Relaxed structures from a DFT study of As on B's site at the coherent twin boundary on (111) in BN (F-43m)

They can include metastable forms and reference structures, such as a clean host or a free molecule. Learned potentials proposed many of the starting structures, and made any amorphous part.

A guest at one site (AsB191N192), relaxed in r2SCAN:
384
Lattice="7.6573 -4.4209 0 0 8.8419 0 0 0 33.382" pbc="T T T"
N 6.368 -2.217 1.521
N 2.539 -0.008 1.521
N 5.09 -0.005 1.517
N 7.644 -0.006 1.52
N 1.263 2.202 1.521
N 3.816 2.203 1.521
N 6.369 2.204 1.522
N 2.541 4.411 1.517
N 5.094 4.414 1.522
N 7.644 4.413 1.522
N 1.264 6.623 1.521
N 3.817 6.623 1.52
B 7.644 -2.956 2.042
B 3.816 -0.745 2.038
B 6.363 -0.741 2.035
B 2.539 1.466 2.041
B 5.092 1.468 2.039
B 7.645 1.466 2.042
B 1.263 3.676 2.038
B 3.818 3.676 2.039
B 6.369 3.677 2.044
B 2.54 5.881 2.035
B 5.092 5.887 2.042
B 1.262 8.097 2.042
N 7.64 -2.956 3.601
N 3.813 -0.748 3.596
N 6.356 -0.738 3.59
N 2.539 1.466 3.602
N 5.092 1.468 3.599
N 7.643 1.465 3.604
N 1.259 3.676 3.596
N 3.817 3.675 3.599
N 6.367 3.676 3.608
N 2.539 5.873 3.59
N 5.091 5.886 3.604
N 1.261 8.094 3.601
B 5.086 -1.481 4.12
B 7.623 -1.473 4.102
B 1.262 0.728 4.125
B 3.819 0.729 4.115
B 6.364 0.733 4.12
B 2.541 2.942 4.115
B 5.091 2.939 4.125
B 7.644 2.938 4.128
B 1.261 5.145 4.12
B 3.817 5.144 4.12
B 6.366 5.15 4.128
B 2.536 7.338 4.102
N 7.605 -1.46 5.638
N 2.538 7.316 5.638
N 5.084 -1.482 5.688
N 1.266 0.731 5.693
N 3.824 0.724 5.674
N 6.362 0.738 5.687
N 2.539 2.949 5.674
N 5.088 2.937 5.694
N 7.643 2.937 5.693
N 1.259 5.144 5.688
N 3.82 5.14 5.687
N 6.365 5.15 5.693
B 2.574 -0.074 6.141
B 1.223 2.266 6.141
B 6.355 -2.215 6.207
B 5.095 -0.007 6.211
B 7.628 0.008 6.203
B 3.808 2.198 6.206
B 6.365 2.207 6.218
B 2.542 4.416 6.211
B 5.094 4.408 6.218
B 7.643 4.412 6.214
B 1.26 6.611 6.207
B 3.821 6.602 6.203
N 2.658 -0.277 7.615
N 1.089 2.44 7.614
N 6.347 -2.212 7.784
N 5.108 -0.009 7.787
N 7.614 0.048 7.786
N 3.836 2.214 7.787
N 6.364 2.214 7.792
N 2.546 4.427 7.787
N 5.1 4.404 7.792
N 7.641 4.411 7.767
N 1.258 6.602 7.784
N 3.849 6.569 7.786
B 7.64 -2.934 8.307
B 3.878 -0.819 8.28
B 6.372 -0.733 8.316
B 5.101 1.469 8.329
B 7.636 1.486 8.315
B 3.823 3.682 8.329
B 6.373 3.679 8.311
B 1.23 3.767 8.279
B 2.552 5.884 8.316
B 5.105 5.869 8.315
B 1.279 8.083 8.307
As 2.246 1.297 8.437
N 5.117 -2.945 9.906
N 1.301 -0.739 9.913
N 3.839 -0.735 9.902
N 6.387 -0.73 9.904
N 0.01 1.496 9.913
N 5.12 1.482 9.92
N 1.283 3.692 9.902
N 3.844 3.693 9.92
N 6.395 3.692 9.901
N 0.008 5.903 9.906
N 2.562 5.896 9.904
N 2.64 1.524 10.212
B 3.839 -2.211 10.431
B 6.389 -2.2 10.436
B 0.018 0.01 10.422
B 5.117 0.005 10.433
B 6.4 2.22 10.434
B 0.006 4.43 10.431
B 2.563 4.428 10.433
B 5.123 4.432 10.434
B 1.29 6.632 10.436
B 2.583 -0.014 10.516
B 1.28 2.244 10.516
B 3.893 2.247 10.526
N 3.842 -2.207 12.001
N 6.391 -2.198 12.005
N 0.018 0.01 11.998
N 2.572 -0.013 12.049
N 5.118 0.008 12.003
N 1.275 2.234 12.049
N 6.402 2.222 12.005
N 0.01 4.43 12.001
N 2.566 4.428 12.003
N 5.126 4.432 12.005
N 1.292 6.634 12.005
N 3.881 2.24 12.068
B 6.397 -3.672 12.522
B 2.568 -1.479 12.543
B 5.117 -1.466 12.524
B 1.286 0.742 12.543
B 6.396 0.748 12.523
B 0.003 2.963 12.543
B 1.289 5.164 12.524
B 3.846 5.165 12.523
B 0.019 7.376 12.522
B 3.856 0.746 12.552
B 2.574 2.965 12.552
B 5.139 2.966 12.555
N 6.397 -3.674 14.089
N 2.567 -1.474 14.099
N 5.117 -1.466 14.089
N 1.289 0.744 14.098
N 3.847 0.744 14.103
N 6.394 0.746 14.089
N 0.007 2.96 14.099
N 2.568 2.959 14.103
N 5.131 2.962 14.108
N 1.289 5.164 14.089
N 3.844 5.164 14.089
N 0.017 7.377 14.089
B 5.119 -2.94 14.608
B 1.29 -0.732 14.614
B 3.843 -0.733 14.616
B 6.391 -0.727 14.613
B 0.011 1.483 14.614
B 2.567 1.482 14.617
B 5.123 1.484 14.618
B 1.287 3.694 14.616
B 3.847 3.695 14.618
B 6.401 3.695 14.617
B 0.014 5.902 14.608
B 2.566 5.898 14.613
N 5.117 -2.941 16.171
N 1.289 -0.731 16.174
N 3.841 -0.732 16.175
N 6.391 -0.729 16.174
N 0.011 1.481 16.174
N 2.565 1.48 16.175
N 5.119 1.481 16.176
N 1.287 3.692 16.175
N 3.842 3.692 16.176
N 6.397 3.693 16.176
N 0.012 5.901 16.171
N 2.564 5.898 16.174
B 3.84 -2.206 16.693
B 6.392 -2.204 16.692
B 0.013 0.007 16.695
B 2.564 0.005 16.694
B 5.116 0.006 16.695
B 1.287 2.217 16.694
B 3.841 2.217 16.694
B 6.394 2.218 16.694
B 0.01 4.428 16.693
B 2.564 4.427 16.695
B 5.118 4.428 16.694
B 1.288 6.637 16.692
N 3.838 -2.206 18.253
N 6.39 -2.205 18.252
N 0.01 0.006 18.254
N 2.562 0.005 18.253
N 5.114 0.005 18.254
N 1.286 2.216 18.253
N 3.838 2.216 18.253
N 6.391 2.216 18.253
N 0.009 4.426 18.253
N 2.562 4.426 18.254
N 5.115 4.427 18.253
N 1.286 6.636 18.252
B 6.39 -3.679 18.773
B 2.561 -1.469 18.772
B 5.114 -1.469 18.772
B 1.285 0.742 18.773
B 3.838 0.742 18.773
B 6.39 0.742 18.773
B 0.009 2.952 18.772
B 2.561 2.952 18.773
B 5.114 2.952 18.772
B 1.285 5.162 18.772
B 3.838 5.162 18.773
B 0.009 7.373 18.773
N 6.388 -3.68 20.332
N 2.559 -1.47 20.332
N 5.112 -1.47 20.332
N 1.283 0.741 20.332
N 3.835 0.74 20.332
N 6.388 0.741 20.332
N 0.007 2.951 20.332
N 2.559 2.951 20.332
N 5.112 2.951 20.332
N 1.283 5.161 20.332
N 3.836 5.161 20.332
N 0.007 7.372 20.332
B 5.111 -2.944 20.851
B 1.283 -0.734 20.851
B 3.835 -0.734 20.851
B 6.387 -0.734 20.851
B 0.006 1.477 20.851
B 2.559 1.477 20.852
B 5.111 1.477 20.851
B 1.282 3.687 20.851
B 3.835 3.687 20.851
B 6.387 3.687 20.851
B 0.006 5.898 20.851
B 2.559 5.898 20.851
N 5.109 -2.945 22.411
N 1.28 -0.735 22.411
N 3.833 -0.735 22.411
N 6.385 -0.735 22.411
N 0.004 1.476 22.411
N 2.557 1.476 22.411
N 5.109 1.476 22.411
N 1.28 3.686 22.411
N 3.833 3.686 22.411
N 6.385 3.686 22.411
N 0.004 5.897 22.411
N 2.557 5.897 22.411
B 3.832 -2.209 22.93
B 6.385 -2.209 22.93
B 0.004 0.002 22.93
B 2.556 0.002 22.93
B 5.108 0.002 22.93
B 1.28 2.212 22.93
B 3.832 2.212 22.93
B 6.385 2.212 22.93
B 0.003 4.423 22.93
B 2.556 4.423 22.93
B 5.108 4.423 22.93
B 1.28 6.633 22.93
N 3.83 -2.21 24.489
N 6.382 -2.21 24.489
N 0.001 0 24.489
N 2.554 0 24.489
N 5.106 0 24.489
N 1.278 2.211 24.489
N 3.83 2.211 24.489
N 6.382 2.211 24.489
N 0.001 4.421 24.489
N 2.554 4.421 24.489
N 5.106 4.421 24.489
N 1.278 6.632 24.489
B 6.382 -3.684 25.013
B 2.553 -1.474 25.013
B 5.106 -1.474 25.013
B 1.277 0.737 25.013
B 3.829 0.737 25.013
B 6.382 0.737 25.013
B 0.001 2.947 25.013
B 2.553 2.947 25.013
B 5.106 2.947 25.013
B 1.277 5.158 25.013
B 3.829 5.158 25.013
B 0.001 7.368 25.013
N 5.103 -1.475 26.585
N 7.656 -1.475 26.585
N 1.275 0.736 26.585
N 3.827 0.736 26.585
N 6.379 0.736 26.585
N 2.551 2.946 26.585
N 5.103 2.946 26.585
N 7.656 2.946 26.585
N 1.275 5.157 26.585
N 3.827 5.157 26.585
N 6.38 5.157 26.585
N 2.551 7.367 26.585
B 6.379 -2.212 27.107
B 2.55 -0.002 27.107
B 5.103 -0.002 27.107
B 7.655 -0.002 27.107
B 1.274 2.209 27.107
B 3.826 2.209 27.107
B 6.379 2.209 27.107
B 2.55 4.419 27.107
B 5.103 4.419 27.107
B 7.655 4.419 27.107
B 1.274 6.63 27.107
B 3.826 6.63 27.107
N 6.377 -2.213 28.666
N 2.548 -0.003 28.666
N 5.101 -0.003 28.666
N 7.653 -0.003 28.666
N 1.272 2.208 28.666
N 3.824 2.208 28.666
N 6.377 2.208 28.666
N 2.548 4.418 28.666
N 5.101 4.418 28.666
N 7.653 4.418 28.666
N 1.272 6.629 28.666
N 3.824 6.629 28.666
B 7.652 -2.95 29.185
B 3.824 -0.74 29.185
B 6.376 -0.74 29.185
B 2.547 1.47 29.185
B 5.1 1.471 29.185
B 7.652 1.471 29.185
B 1.271 3.681 29.185
B 3.824 3.681 29.185
B 6.376 3.681 29.185
B 2.548 5.891 29.185
B 5.1 5.891 29.185
B 1.271 8.102 29.185
N 7.65 -2.952 30.745
N 3.822 -0.741 30.745
N 6.374 -0.741 30.745
N 2.545 1.469 30.744
N 5.098 1.469 30.745
N 7.65 1.469 30.745
N 1.269 3.68 30.745
N 3.822 3.68 30.745
N 6.374 3.68 30.745
N 2.546 5.89 30.745
N 5.098 5.89 30.745
N 1.269 8.101 30.745
B 5.097 -1.478 31.264
B 7.65 -1.478 31.264
B 1.268 0.732 31.264
B 3.82 0.732 31.264
B 6.373 0.732 31.264
B 2.545 2.942 31.264
B 5.097 2.943 31.264
B 7.65 2.943 31.264
B 1.269 5.153 31.264
B 3.821 5.153 31.264
B 6.373 5.153 31.264
B 2.545 7.363 31.264
N 5.095 -1.479 32.823
N 7.647 -1.48 32.824
N 1.266 0.731 32.824
N 3.818 0.731 32.823
N 6.371 0.732 32.823
N 2.543 2.941 32.823
N 5.095 2.941 32.824
N 7.648 2.941 32.824
N 1.267 5.152 32.823
N 3.819 5.151 32.823
N 6.371 5.152 32.824
N 2.543 7.362 32.824
B 6.37 -2.217 33.343
B 2.541 -0.006 33.343
B 5.093 -0.005 33.341
B 7.647 -0.006 33.343
B 1.265 2.204 33.343
B 3.818 2.204 33.343
B 6.371 2.205 33.343
B 2.542 4.413 33.341
B 5.095 4.415 33.343
B 7.647 4.414 33.344
B 1.266 6.625 33.343
B 3.819 6.625 33.343

A guest at one site (AsB191N192), relaxed in r2SCAN:
384
Lattice="7.6573 -4.4209 0 0 8.8419 0 0 0 33.382" pbc="T T T"
N 3.837 -2.206 1.527
N 6.389 -2.206 1.528
N 0.008 0.004 1.528
N 2.56 0.005 1.527
N 5.113 0.005 1.527
N 1.284 2.214 1.527
N 3.837 2.215 1.528
N 6.389 2.215 1.528
N 0.008 4.425 1.527
N 2.561 4.425 1.527
N 5.113 4.426 1.528
N 1.284 6.636 1.528
B 5.113 -2.942 2.047
B 1.284 -0.732 2.047
B 3.836 -0.731 2.045
B 6.389 -0.731 2.046
B 0.008 1.478 2.047
B 2.561 1.478 2.046
B 5.114 1.479 2.046
B 1.285 3.688 2.045
B 3.838 3.689 2.046
B 6.39 3.689 2.047
B 0.009 5.899 2.047
B 2.561 5.899 2.046
N 5.115 -2.941 3.608
N 1.286 -0.731 3.607
N 3.837 -0.729 3.603
N 6.39 -0.73 3.606
N 0.01 1.479 3.607
N 2.563 1.48 3.606
N 5.116 1.481 3.607
N 1.287 3.688 3.603
N 3.841 3.69 3.607
N 6.391 3.69 3.608
N 0.011 5.9 3.608
N 2.563 5.899 3.606
B 6.392 -3.679 4.128
B 2.564 -1.469 4.124
B 5.112 -1.464 4.122
B 1.286 0.743 4.127
B 3.841 0.745 4.123
B 6.392 0.744 4.127
B 0.01 2.954 4.124
B 2.566 2.954 4.123
B 5.117 2.954 4.128
B 1.288 5.159 4.122
B 3.841 5.164 4.127
B 0.01 7.375 4.128
N 6.393 -3.677 5.69
N 2.565 -1.47 5.682
N 5.109 -1.46 5.679
N 1.29 0.745 5.687
N 3.845 0.748 5.682
N 6.394 0.745 5.691
N 0.01 2.956 5.682
N 2.57 2.955 5.682
N 5.119 2.955 5.692
N 1.29 5.154 5.679
N 3.843 5.165 5.691
N 0.013 7.374 5.69
B 3.839 -2.202 6.207
B 6.379 -2.194 6.192
B 0.016 0.009 6.215
B 2.573 0.01 6.197
B 5.116 0.013 6.205
B 1.295 2.224 6.197
B 3.844 2.219 6.208
B 6.395 2.219 6.212
B 0.013 4.426 6.207
B 2.569 4.424 6.205
B 5.119 4.429 6.212
B 1.289 6.621 6.192
N 6.365 -2.18 7.733
N 2.585 0.008 7.745
N 1.299 2.235 7.746
N 1.295 6.602 7.733
N 3.841 -2.204 7.775
N 0.025 0.014 7.79
N 5.118 0.019 7.771
N 3.844 2.219 7.775
N 6.396 2.22 7.78
N 0.012 4.428 7.775
N 2.575 4.422 7.771
N 5.121 4.429 7.78
B 7.65 -2.856 8.241
B 1.352 8.053 8.241
B 5.114 -2.937 8.294
B 3.855 -0.727 8.3
B 6.382 -0.71 8.296
B 2.563 1.479 8.289
B 5.115 1.487 8.307
B 1.297 3.702 8.3
B 3.845 3.686 8.307
B 6.4 3.695 8.295
B 0.014 5.897 8.294
B 2.577 5.882 8.296
N 7.593 -2.621 9.716
N 1.527 7.886 9.715
N 5.116 -2.935 9.883
N 3.883 -0.729 9.887
N 6.362 -0.668 9.89
N 2.553 1.474 9.865
N 5.108 1.491 9.894
N 1.31 3.727 9.887
N 3.845 3.678 9.894
N 6.361 3.672 9.885
N 2.603 5.843 9.89
N 0.017 5.898 9.883
B 3.847 -2.214 10.416
B 6.347 -2.122 10.386
B 2.603 -0.026 10.393
B 5.113 0.029 10.421
B 3.832 2.212 10.415
B 6.391 2.202 10.431
B 1.28 2.267 10.394
B 0.006 4.439 10.416
B 2.581 4.413 10.421
B 5.103 4.433 10.431
B 1.336 6.557 10.386
As 0.252 0.146 10.528
N 6.376 -2.216 11.987
N 2.543 -0.02 11.992
N 5.096 -0.003 11.994
N 7.649 0 11.988
N 1.254 2.213 11.992
N 3.812 2.201 11.988
N 6.366 2.193 12.004
N 2.546 4.415 11.994
N 5.082 4.416 12.004
N 1.269 6.63 11.987
N 3.824 6.625 11.988
N 7.542 4.355 12.331
B 5.095 -1.479 12.515
B 7.645 -1.476 12.516
B 3.816 0.726 12.518
B 6.368 0.724 12.521
B 2.537 2.942 12.518
B 5.086 2.936 12.52
B 1.267 5.152 12.515
B 3.81 5.153 12.521
B 2.545 7.359 12.516
B 1.26 0.727 12.565
B 7.617 2.898 12.611
B 6.318 5.148 12.611
N 5.088 -1.479 14.087
N 7.642 -1.481 14.086
N 1.275 0.736 14.123
N 3.815 0.731 14.085
N 6.368 0.723 14.09
N 2.54 2.938 14.085
N 5.091 2.939 14.088
N 7.644 2.899 14.15
N 1.263 5.145 14.086
N 3.81 5.153 14.09
N 6.332 5.171 14.15
N 2.538 7.359 14.086
B 7.638 -2.948 14.63
B 3.814 -0.743 14.606
B 6.365 -0.747 14.609
B 7.645 1.446 14.638
B 2.544 1.469 14.622
B 5.092 1.463 14.608
B 1.264 3.674 14.606
B 3.813 3.678 14.608
B 6.36 3.672 14.638
B 2.536 5.886 14.609
B 5.075 5.898 14.638
B 1.266 8.089 14.63
N 7.643 -2.952 16.185
N 3.814 -0.743 16.173
N 6.367 -0.747 16.175
N 2.544 1.469 16.181
N 5.092 1.465 16.173
N 7.644 1.453 16.191
N 1.264 3.674 16.173
N 3.815 3.677 16.173
N 6.364 3.674 16.188
N 2.536 5.887 16.175
N 5.08 5.893 16.191
N 1.265 8.095 16.185
B 6.364 -2.216 16.702
B 2.542 -0.006 16.699
B 5.091 -0.008 16.693
B 7.644 -0.014 16.701
B 1.265 2.204 16.699
B 3.818 2.204 16.696
B 6.367 2.198 16.702
B 2.539 4.413 16.693
B 5.087 4.415 16.702
B 7.644 4.413 16.701
B 1.263 6.62 16.702
B 3.81 6.627 16.701
N 6.368 -2.217 18.261
N 2.542 -0.006 18.259
N 5.093 -0.007 18.256
N 7.646 -0.011 18.261
N 1.266 2.204 18.259
N 3.819 2.205 18.258
N 6.369 2.202 18.26
N 2.541 4.414 18.256
N 5.091 4.415 18.26
N 7.646 4.414 18.26
N 1.264 6.623 18.261
N 3.813 6.627 18.261
B 5.092 -1.479 18.778
B 7.646 -1.481 18.78
B 1.266 0.731 18.778
B 3.818 0.731 18.777
B 6.37 0.729 18.778
B 2.542 2.941 18.777
B 5.093 2.941 18.779
B 7.646 2.94 18.779
B 1.265 5.15 18.778
B 3.816 5.152 18.778
B 6.369 5.152 18.779
B 2.54 7.362 18.78
N 5.095 -1.479 20.338
N 7.648 -1.48 20.339
N 1.267 0.731 20.338
N 3.82 0.732 20.338
N 6.372 0.731 20.338
N 2.543 2.942 20.338
N 5.095 2.942 20.339
N 7.648 2.942 20.338
N 1.267 5.152 20.338
N 3.818 5.153 20.338
N 6.371 5.152 20.338
N 2.542 7.363 20.339
B 7.648 -2.953 20.858
B 3.82 -0.742 20.857
B 6.372 -0.742 20.858
B 2.544 1.469 20.857
B 5.096 1.468 20.857
B 7.648 1.468 20.857
B 1.268 3.679 20.857
B 3.82 3.679 20.857
B 6.372 3.679 20.857
B 2.543 5.89 20.858
B 5.096 5.89 20.857
B 1.267 8.1 20.858
N 7.65 -2.952 22.417
N 3.822 -0.741 22.417
N 6.374 -0.741 22.417
N 2.545 1.47 22.417
N 5.098 1.47 22.417
N 7.65 1.469 22.417
N 1.269 3.68 22.417
N 3.822 3.68 22.417
N 6.374 3.68 22.417
N 2.545 5.891 22.417
N 5.098 5.891 22.417
N 1.269 8.101 22.417
B 6.375 -2.214 22.936
B 2.546 -0.004 22.936
B 5.098 -0.004 22.936
B 7.651 -0.004 22.936
B 1.27 2.207 22.936
B 3.822 2.207 22.936
B 6.375 2.207 22.936
B 2.546 4.417 22.936
B 5.098 4.417 22.936
B 7.651 4.417 22.936
B 1.27 6.628 22.936
B 3.822 6.628 22.936
N 6.376 -2.213 24.496
N 2.548 -0.003 24.496
N 5.1 -0.003 24.496
N 7.653 -0.003 24.496
N 1.272 2.208 24.496
N 3.824 2.208 24.496
N 6.376 2.208 24.496
N 2.548 4.418 24.496
N 5.1 4.418 24.496
N 7.653 4.418 24.496
N 1.272 6.629 24.496
N 3.824 6.629 24.496
B 5.101 -1.476 25.019
B 7.653 -1.476 25.019
B 1.272 0.734 25.019
B 3.825 0.735 25.019
B 6.377 0.734 25.019
B 2.548 2.945 25.019
B 5.101 2.945 25.019
B 7.653 2.945 25.019
B 1.272 5.155 25.019
B 3.825 5.155 25.019
B 6.377 5.155 25.019
B 2.548 7.366 25.019
N 5.103 -1.475 26.592
N 7.655 -1.475 26.592
N 1.274 0.736 26.592
N 3.827 0.736 26.592
N 6.379 0.736 26.592
N 2.55 2.946 26.592
N 5.103 2.946 26.592
N 7.655 2.946 26.592
N 1.274 5.157 26.592
N 3.827 5.157 26.592
N 6.379 5.157 26.592
N 2.55 7.367 26.592
B 6.38 -2.211 27.113
B 2.551 -0.001 27.113
B 5.103 -0.001 27.113
B 7.656 -0.001 27.113
B 1.275 2.21 27.113
B 3.827 2.21 27.113
B 6.38 2.21 27.113
B 2.551 4.42 27.113
B 5.103 4.42 27.113
B 7.656 4.42 27.113
B 1.275 6.631 27.113
B 3.827 6.631 27.113
N 3.829 -2.21 28.672
N 6.382 -2.21 28.672
N 0 0 28.672
N 2.553 0 28.672
N 5.105 0 28.672
N 1.277 2.211 28.672
N 3.829 2.211 28.672
N 6.382 2.211 28.672
N 0.001 4.421 28.672
N 2.553 4.421 28.672
N 5.105 4.421 28.672
N 1.277 6.632 28.672
B 5.106 -2.947 29.192
B 1.277 -0.736 29.192
B 3.83 -0.736 29.192
B 6.382 -0.736 29.192
B 0.001 1.474 29.192
B 2.554 1.474 29.192
B 5.106 1.474 29.192
B 1.277 3.685 29.192
B 3.83 3.685 29.192
B 6.382 3.685 29.192
B 0.001 5.895 29.192
B 2.554 5.895 29.192
N 5.108 -2.946 30.751
N 1.279 -0.735 30.751
N 3.832 -0.735 30.751
N 6.384 -0.735 30.751
N 0.003 1.475 30.751
N 2.555 1.475 30.751
N 5.108 1.475 30.751
N 1.279 3.686 30.751
N 3.832 3.686 30.751
N 6.384 3.686 30.752
N 0.003 5.896 30.751
N 2.555 5.896 30.751
B 6.385 -3.682 31.271
B 2.556 -1.472 31.27
B 5.108 -1.472 31.271
B 1.28 0.739 31.27
B 3.832 0.739 31.27
B 6.385 0.739 31.27
B 0.003 2.949 31.27
B 2.556 2.949 31.27
B 5.108 2.949 31.271
B 1.28 5.16 31.271
B 3.832 5.16 31.27
B 0.004 7.37 31.271
N 6.387 -3.681 32.831
N 2.558 -1.471 32.83
N 5.11 -1.471 32.83
N 1.281 0.74 32.83
N 3.834 0.74 32.83
N 6.387 0.74 32.83
N 0.005 2.95 32.83
N 2.558 2.95 32.83
N 5.11 2.95 32.831
N 1.282 5.161 32.83
N 3.834 5.161 32.83
N 0.005 7.371 32.831
B 3.835 -2.207 33.349
B 6.387 -2.207 33.35
B 0.006 0.003 33.35
B 2.558 0.003 33.349
B 5.111 0.004 33.349
B 1.282 2.214 33.349
B 3.835 2.214 33.349
B 6.387 2.214 33.35
B 0.006 4.424 33.349
B 2.559 4.424 33.349
B 5.111 4.424 33.35
B 1.282 6.635 33.35
